Relaxed structures from a DFT study of Al(dmap) adsorbed on Ni(111)

They can include metastable forms and reference structures, such as a clean host or a free molecule. Learned potentials proposed many of the starting structures, and made any amorphous part.

A slab (AlC5H12NNi64O, net moment 38.6 μB), relaxed in rev-vdW-DF2 with the first 32 atoms held:
84
Lattice="9.8909 0 0 -4.9455 8.5658 0 0 0 25" pbc="T T F"
Ni 0 0 6
Ni 2.473 0 6
Ni 4.946 0 6
Ni 7.418 0 6
Ni -1.236 2.141 6
Ni 1.236 2.141 6
Ni 3.709 2.141 6
Ni 6.182 2.141 6
Ni -2.473 4.283 6
Ni 0 4.283 6
Ni 2.473 4.283 6
Ni 4.946 4.283 6
Ni -3.709 6.424 6
Ni -1.236 6.424 6
Ni 1.236 6.424 6
Ni 3.709 6.424 6
Ni 0 1.428 8.019
Ni 2.473 1.428 8.019
Ni 4.946 1.428 8.019
Ni 7.418 1.428 8.019
Ni -1.236 3.569 8.019
Ni 1.236 3.569 8.019
Ni 3.709 3.569 8.019
Ni 6.182 3.569 8.019
Ni -2.473 5.71 8.019
Ni 0 5.71 8.019
Ni 2.473 5.71 8.019
Ni 4.946 5.71 8.019
Ni -3.709 7.852 8.019
Ni -1.236 7.852 8.019
Ni 1.236 7.852 8.019
Ni 3.709 7.852 8.019
Ni 1.24 0.711 10.033
Ni 3.713 0.711 10.037
Ni 6.185 0.712 10.027
Ni 8.661 0.711 10.026
Ni 0.004 2.85 10.04
Ni 7.426 2.848 10.038
Ni 2.475 2.853 10.04
Ni 4.95 2.853 10.036
Ni -1.231 4.993 10.033
Ni 1.243 4.996 10.039
Ni 3.714 4.995 10.03
Ni 6.186 4.995 10.032
Ni -2.47 7.136 10.032
Ni 0.009 7.135 10.037
Ni 2.476 7.133 10.023
Ni 4.948 7.138 10.026
Ni 2.478 0 12.032
Ni -1.231 2.134 12.049
Ni 1.243 2.137 12.042
Ni 3.714 2.139 12.039
Ni 6.185 2.138 12.034
Ni -2.468 4.28 12.03
Ni 0.004 4.28 12.037
Ni 2.479 4.279 12.038
Ni 4.948 4.279 12.029
Ni -1.231 6.42 12.028
Ni 1.244 6.422 12.05
Ni 3.706 6.409 12.047
Ni 6.182 6.423 12.027
Ni 0.004 8.564 12.033
Ni 2.47 8.563 12.017
Ni 0.017 0.007 12.059
Al 3.813 7.798 13.988
H -3.372 5.967 14.452
H 4.448 4.856 14.828
H -3.073 7.598 15.111
C -3.547 6.628 15.317
O 2.859 8.496 15.278
N 4.889 6.81 15.51
C 4.254 5.482 15.711
H 3.167 5.594 15.826
H -3.096 6.172 16.216
H 0.352 0.016 16.548
H 4.673 4.997 16.61
C 3.177 8.202 16.618
C 4.629 7.713 16.665
H 2.506 7.396 16.987
H 8.564 1.686 17.143
H 6.879 1.192 17.442
C 7.925 0.863 17.498
H 4.878 7.2 17.613
H 8.17 0.646 18.55

A slab (AlC5H12NNi64O, net moment 38.6 μB), relaxed in rev-vdW-DF2 with the first 32 atoms held:
84
Lattice="9.8909 0 0 -4.9455 8.5658 0 0 0 25" pbc="T T F"
Ni 0 0 6
Ni 2.473 0 6
Ni 4.946 0 6
Ni 7.418 0 6
Ni -1.236 2.141 6
Ni 1.236 2.141 6
Ni 3.709 2.141 6
Ni 6.182 2.141 6
Ni -2.473 4.283 6
Ni 0 4.283 6
Ni 2.473 4.283 6
Ni 4.946 4.283 6
Ni -3.709 6.424 6
Ni -1.236 6.424 6
Ni 1.236 6.424 6
Ni 3.709 6.424 6
Ni 0 1.428 8.019
Ni 2.473 1.428 8.019
Ni 4.946 1.428 8.019
Ni 7.418 1.428 8.019
Ni -1.236 3.569 8.019
Ni 1.236 3.569 8.019
Ni 3.709 3.569 8.019
Ni 6.182 3.569 8.019
Ni -2.473 5.71 8.019
Ni 0 5.71 8.019
Ni 2.473 5.71 8.019
Ni 4.946 5.71 8.019
Ni -3.709 7.852 8.019
Ni -1.236 7.852 8.019
Ni 1.236 7.852 8.019
Ni 3.709 7.852 8.019
Ni 1.242 0.713 10.035
Ni 3.715 0.713 10.029
Ni 6.186 0.714 10.028
Ni 8.659 0.713 10.032
Ni 4.949 2.85 10.023
Ni 0.006 2.852 10.039
Ni 2.478 2.854 10.034
Ni 7.423 2.854 10.032
Ni -1.234 4.991 10.041
Ni 1.244 4.991 10.04
Ni 3.711 4.992 10.03
Ni 6.19 4.992 10.029
Ni -2.467 7.137 10.036
Ni 0.005 7.138 10.035
Ni 2.477 7.136 10.034
Ni 4.951 7.133 10.035
Ni -1.233 2.137 12.035
Ni 1.24 2.137 12.04
Ni 6.2 2.138 12.049
Ni -2.467 4.279 12.05
Ni 0.005 4.28 12.04
Ni 2.478 4.278 12.047
Ni 4.953 4.29 12.017
Ni -3.704 6.421 12.033
Ni -1.232 6.421 12.032
Ni 1.242 6.422 12.032
Ni 3.713 6.422 12.034
Ni -4.941 8.563 12.035
Ni -2.47 8.562 12.033
Ni 0.005 8.565 12.026
Ni 2.479 8.563 12.027
Ni 3.697 2.13 12.056
Al 4.927 2.758 13.984
H 0.384 8.082 14.455
H 7.26 0.858 14.827
H -1.204 8.556 15.117
O 4.732 3.925 15.273
C -0.125 8.539 15.32
N 5.319 1.352 15.51
C 6.79 1.315 15.71
H 7.184 2.334 15.824
H 0.079 7.931 16.219
H 7.034 0.723 16.609
H 3.556 1.792 16.55
C 4.854 3.512 16.614
C 4.634 1.995 16.665
H 5.878 3.746 16.98
H 2.829 4.047 17.142
H 4.033 5.326 17.436
C 3.852 4.245 17.495
H 4.98 1.544 17.613
H 3.937 3.93 18.547

A slab (AlC5H12NNi64O, net moment 38.6 μB), relaxed in rev-vdW-DF2 with the first 32 atoms held:
84
Lattice="9.8909 0 0 -4.9455 8.5658 0 0 0 25" pbc="T T F"
Ni 0 0 6
Ni 2.473 0 6
Ni 4.946 0 6
Ni 7.418 0 6
Ni -1.236 2.141 6
Ni 1.236 2.141 6
Ni 3.709 2.141 6
Ni 6.182 2.141 6
Ni -2.473 4.283 6
Ni 0 4.283 6
Ni 2.473 4.283 6
Ni 4.946 4.283 6
Ni -3.709 6.424 6
Ni -1.236 6.424 6
Ni 1.236 6.424 6
Ni 3.709 6.424 6
Ni 0 1.428 8.019
Ni 2.473 1.428 8.019
Ni 4.946 1.428 8.019
Ni 7.418 1.428 8.019
Ni -1.236 3.569 8.019
Ni 1.236 3.569 8.019
Ni 3.709 3.569 8.019
Ni 6.182 3.569 8.019
Ni -2.473 5.71 8.019
Ni 0 5.71 8.019
Ni 2.473 5.71 8.019
Ni 4.946 5.71 8.019
Ni -3.709 7.852 8.019
Ni -1.236 7.852 8.019
Ni 1.236 7.852 8.019
Ni 3.709 7.852 8.019
Ni 1.241 0.713 10.034
Ni 3.712 0.708 10.023
Ni 6.187 0.713 10.032
Ni 8.661 0.71 10.039
Ni 0.007 2.85 10.041
Ni 7.42 2.849 10.041
Ni 2.475 2.85 10.03
Ni 4.953 2.85 10.03
Ni -1.232 4.997 10.035
Ni 1.241 4.994 10.034
Ni 3.714 4.992 10.035
Ni 6.187 4.995 10.035
Ni -2.467 7.138 10.029
Ni 0.004 7.138 10.028
Ni 2.477 7.137 10.033
Ni 4.951 7.138 10.034
Ni -1.232 2.139 12.04
Ni 1.241 2.136 12.047
Ni 3.716 2.146 12.018
Ni 6.187 2.136 12.049
Ni -2.469 4.279 12.031
Ni 0.006 4.28 12.033
Ni 2.477 4.28 12.034
Ni 4.951 4.279 12.033
Ni -3.707 6.421 12.031
Ni -1.231 6.423 12.026
Ni 1.243 6.421 12.028
Ni 3.713 6.421 12.035
Ni -4.941 8.562 12.04
Ni 0.02 8.56 12.047
Ni 2.477 8.561 12.036
Ni -2.484 8.555 12.057
Al 3.707 0.597 13.985
H -1.072 5.896 14.457
H 0.948 7.096 14.831
H -2.624 6.485 15.11
O 3.6 1.774 15.276
C -1.55 6.39 15.319
N -0.953 7.73 15.51
C 0.512 7.586 15.713
H 5.924 0.008 15.828
H -1.394 5.771 16.22
H -2.682 8.298 16.546
C 3.686 1.351 16.616
H 0.71 6.978 16.613
C -1.592 8.42 16.664
H 4.722 1.508 16.986
H 1.703 2.032 17.139
H 2.997 3.22 17.436
C 2.738 2.155 17.494
H -1.283 7.944 17.613
H 2.797 1.835 18.547

A slab (AlC5H12NNi64O, net moment 38.6 μB), relaxed in rev-vdW-DF2 with the first 32 atoms held:
84
Lattice="9.8909 0 0 -4.9455 8.5658 0 0 0 25" pbc="T T F"
Ni 0 0 6
Ni 2.473 0 6
Ni 4.946 0 6
Ni 7.418 0 6
Ni -1.236 2.141 6
Ni 1.236 2.141 6
Ni 3.709 2.141 6
Ni 6.182 2.141 6
Ni -2.473 4.283 6
Ni 0 4.283 6
Ni 2.473 4.283 6
Ni 4.946 4.283 6
Ni -3.709 6.424 6
Ni -1.236 6.424 6
Ni 1.236 6.424 6
Ni 3.709 6.424 6
Ni 0 1.428 8.019
Ni 2.473 1.428 8.019
Ni 4.946 1.428 8.019
Ni 7.418 1.428 8.019
Ni -1.236 3.569 8.019
Ni 1.236 3.569 8.019
Ni 3.709 3.569 8.019
Ni 6.182 3.569 8.019
Ni -2.473 5.71 8.019
Ni 0 5.71 8.019
Ni 2.473 5.71 8.019
Ni 4.946 5.71 8.019
Ni -3.709 7.852 8.019
Ni -1.236 7.852 8.019
Ni 1.236 7.852 8.019
Ni 3.709 7.852 8.019
Ni 1.241 0.712 10.034
Ni 3.714 0.709 10.035
Ni 6.187 0.712 10.034
Ni 8.659 0.714 10.035
Ni 0.005 2.855 10.029
Ni 2.477 2.854 10.034
Ni 4.951 2.855 10.033
Ni 7.424 2.855 10.028
Ni -1.23 4.991 10.023
Ni 1.24 4.995 10.035
Ni 3.713 4.993 10.039
Ni 6.186 4.996 10.031
Ni -2.472 7.134 10.029
Ni 0.007 7.133 10.031
Ni 2.474 7.132 10.042
Ni 4.952 7.132 10.04
Ni -1.233 2.141 12.026
Ni 1.243 2.138 12.031
Ni 3.715 2.139 12.035
Ni 6.186 2.139 12.028
Ni 2.478 4.278 12.04
Ni 4.951 4.279 12.037
Ni 7.408 4.277 12.046
Ni -3.706 6.42 12.048
Ni -1.234 6.43 12.017
Ni 1.241 6.419 12.048
Ni 3.713 6.422 12.04
Ni -4.94 8.562 12.031
Ni -2.469 8.563 12.033
Ni 0.005 8.563 12.034
Ni 2.476 8.563 12.034
Ni 0.02 4.273 12.059
Al -1.229 4.889 13.984
H 8.428 1.628 14.454
H 6.432 2.868 14.827
H 0.099 2.184 15.111
C -0.977 2.111 15.317
O -1.102 6.064 15.275
N -1.546 3.463 15.508
C 6.877 3.35 15.709
H 6.431 4.347 15.822
H 8.744 1.494 16.217
H 0.193 3.994 16.547
H 6.665 2.746 16.609
C -1.196 5.642 16.616
C -0.894 4.139 16.663
H -2.228 5.821 16.986
H 0.801 6.283 17.135
H -0.467 7.497 17.437
C -0.23 6.426 17.493
H -1.214 3.669 17.611
H -0.293 6.106 18.545

A slab (AlC5H12NNi64O, net moment 38.6 μB), relaxed in rev-vdW-DF2 with the first 32 atoms held:
84
Lattice="9.8909 0 0 -4.9455 8.5658 0 0 0 25" pbc="T T F"
Ni 0 0 6
Ni 2.473 0 6
Ni 4.946 0 6
Ni 7.418 0 6
Ni -1.236 2.141 6
Ni 1.236 2.141 6
Ni 3.709 2.141 6
Ni 6.182 2.141 6
Ni -2.473 4.283 6
Ni 0 4.283 6
Ni 2.473 4.283 6
Ni 4.946 4.283 6
Ni -3.709 6.424 6
Ni -1.236 6.424 6
Ni 1.236 6.424 6
Ni 3.709 6.424 6
Ni 0 1.428 8.019
Ni 2.473 1.428 8.019
Ni 4.946 1.428 8.019
Ni 7.418 1.428 8.019
Ni -1.236 3.569 8.019
Ni 1.236 3.569 8.019
Ni 3.709 3.569 8.019
Ni 6.182 3.569 8.019
Ni -2.473 5.71 8.019
Ni 0 5.71 8.019
Ni 2.473 5.71 8.019
Ni 4.946 5.71 8.019
Ni -3.709 7.852 8.019
Ni -1.236 7.852 8.019
Ni 1.236 7.852 8.019
Ni 3.709 7.852 8.019
Ni 1.239 0.71 10.02
Ni 3.713 0.714 10.033
Ni 6.188 0.711 10.037
Ni 8.658 0.713 10.031
Ni 0.004 2.85 10.032
Ni 2.482 2.851 10.03
Ni 4.947 2.85 10.044
Ni 7.425 2.85 10.041
Ni -1.232 4.993 10.033
Ni 1.241 4.992 10.035
Ni 3.714 4.994 10.037
Ni 6.186 4.997 10.039
Ni -2.471 7.14 10.029
Ni 0.005 7.137 10.03
Ni 2.479 7.137 10.035
Ni 4.951 7.134 10.025
Ni 2.485 0.001 12.047
Ni -1.231 2.135 12.045
Ni 1.248 2.148 12.026
Ni 6.186 2.138 12.04
Ni -2.469 4.281 12.036
Ni 0.004 4.28 12.033
Ni 2.477 4.279 12.035
Ni 4.95 4.281 12.04
Ni -3.709 6.422 12.034
Ni -1.232 6.422 12.018
Ni 1.24 6.421 12.033
Ni 3.712 6.419 12.035
Ni 4.932 8.547 12.037
Ni 0.003 8.563 12.032
Ni 2.475 8.561 12.037
Ni 3.715 2.139 12.055
Al 1.179 0.631 13.978
H -1.925 6.47 14.482
H 5.629 6.227 14.815
H -1.043 7.878 15.127
O 0.55 1.63 15.271
C -1.847 7.161 15.336
N -3.13 7.878 15.506
C 5.67 6.887 15.695
H 4.703 7.398 15.791
H -1.611 6.584 16.248
H 2.845 0.806 16.55
C 0.733 1.239 16.611
H 5.861 6.284 16.601
C 1.901 0.247 16.662
H -0.189 0.738 16.976
H 1.899 2.98 17.141
H 0.149 3.144 17.432
C 1 2.452 17.492
H -3.008 8.244 17.609
H 1.141 2.159 18.545
